Relaxed structures: P4mm PbTiO3(100) on P4/nmm BiOI(001)

1 cell of PbTiO3(100) on 1 of BiOI(001), with [001] along [100]; the film is strained by +2.5% and −3.3% in the plane and +0.3% along its normal. The learned potential PET-MAD placed the film on the substrate, for up to three pairs of terminations. DFT then relaxed up to 6 Å on each side of the interface, with the rest of the substrate held and the rest of the film rigid, and the same atoms of each slab alone.

The interface (4 Bi, 4 I, 19 O, 5 Pb and 5 Ti atoms), relaxed in r2SCAN+rVV10:
37
Lattice="3.9947 0 0 0 3.9947 0 0 0 50.4" pbc="T T F"
I 1.996 0.003 7.273
Bi 3.992 1.995 9.131
O 0 0 10.348
O 1.997 1.996 10.348
Bi 1.997 0 11.568
I 0 1.997 13.411
I 1.997 0 16.513
Bi 0 1.997 18.356
O 1.998 1.998 19.574
O 0 3.994 19.574
Bi 2.004 3.988 20.788
I 0.001 1.997 22.612
O 3.937 0.049 25.645
O 1.953 2.06 25.643
Ti 3.769 2.225 25.758
Pb 1.73 0.265 27.438
O 3.952 2.048 27.575
O 3.944 0.066 29.537
O 1.939 2.057 29.532
Ti 3.754 2.235 29.56
Pb 1.653 0.306 31.473
O 3.983 2.036 31.476
O 3.966 0.063 33.428
O 1.945 2.01 33.431
Ti 3.76 2.231 33.425
Pb 1.653 0.306 35.379
O 3.983 2.036 35.382
O 3.966 0.063 37.334
O 1.945 2.01 37.337
Ti 3.76 2.231 37.331
Pb 1.662 0.334 39.236
O 3.98 2.021 39.266
O 0.005 0.07 41.257
O 1.932 1.992 41.255
Ti 3.767 2.222 41.28
Pb 1.561 0.417 43.069
O 3.981 2.025 43.124

The strained slab of P4mm PbTiO3(100) alone (15 O, 5 Pb and 5 Ti atoms), relaxed in r2SCAN+rVV10:
25
Lattice="3.9947 0 0 0 3.9947 0 0 0 30.72" pbc="T T F"
O 3.964 0.027 6.622
O 1.978 2.035 6.62
Ti 3.799 2.198 6.748
Pb 1.759 0.239 8.403
O 3.966 2.036 8.553
O 3.961 0.051 10.518
O 1.958 2.043 10.514
Ti 3.771 2.22 10.547
Pb 1.672 0.289 12.455
O 0.007 2.019 12.457
O 3.985 0.046 14.41
O 1.964 1.994 14.412
Ti 3.779 2.214 14.407
Pb 1.672 0.289 16.361
O 0.007 2.019 16.363
O 3.985 0.046 18.316
O 1.964 1.994 18.319
Ti 3.779 2.214 18.313
Pb 1.681 0.317 20.217
O 0.004 2.004 20.248
O 0.024 0.053 22.239
O 1.951 1.975 22.237
Ti 3.787 2.205 22.262
Pb 1.58 0.4 24.05
O 0.005 2.008 24.106

The interface (4 Bi, 4 I, 19 O, 5 Pb and 5 Ti atoms), relaxed in r2SCAN+rVV10:
37
Lattice="3.9947 0 0 0 3.9947 0 0 0 50.4" pbc="T T F"
I 1.996 0.003 7.14
Bi 3.992 1.995 8.998
O 0 0 10.216
O 1.997 1.996 10.215
Bi 1.997 0 11.435
I 0 1.997 13.278
I 1.997 0 16.38
Bi 0 1.997 18.223
O 1.997 1.992 19.437
O 0.001 3.993 19.436
Bi 1.994 3.993 20.655
I 0.003 1.984 22.502
Pb 1.837 2.191 25.836
O 0.277 3.841 25.77
Ti 0.053 0.026 27.614
O 0.282 1.88 27.639
O 2.213 3.807 27.644
O 0.266 3.829 29.628
Pb 1.945 2.131 29.663
Ti 0.047 0.038 31.56
O 0.253 1.865 31.563
O 2.227 3.813 31.566
Pb 1.935 2.108 33.514
O 0.27 3.838 33.517
Ti 0.047 0.038 35.466
O 0.253 1.865 35.469
O 2.227 3.813 35.472
Pb 1.935 2.108 37.42
O 0.27 3.838 37.423
Ti 0.041 0.04 39.334
O 0.239 1.866 39.355
O 2.226 3.853 39.359
O 0.237 3.854 41.319
Pb 2.002 2.067 41.464
Ti 0.057 0.03 43.129
O 0.226 1.853 43.263
O 2.238 3.865 43.265

The strained slab of P4mm PbTiO3(100) alone (15 O, 5 Pb and 5 Ti atoms), relaxed in r2SCAN+rVV10:
25
Lattice="3.9947 0 0 0 3.9947 0 0 0 30.72" pbc="T T F"
O 0.287 3.821 6.613
Pb 1.838 2.188 6.667
Ti 0.061 0.011 8.455
O 0.299 1.86 8.48
O 2.226 3.782 8.484
Pb 1.952 2.12 10.501
O 0.279 3.812 10.472
Ti 0.059 0.025 12.402
O 0.264 1.852 12.405
O 2.238 3.799 12.408
Pb 1.946 2.094 14.356
O 0.281 3.825 14.359
Ti 0.059 0.025 16.308
O 0.264 1.852 16.311
O 2.238 3.799 16.314
Pb 1.946 2.094 18.262
O 0.281 3.825 18.265
Ti 0.053 0.026 20.176
O 0.251 1.853 20.197
O 2.238 3.84 20.201
O 0.249 3.84 22.162
Pb 2.014 2.054 22.307
Ti 0.068 0.017 23.971
O 0.238 1.839 24.106
O 2.249 3.851 24.107
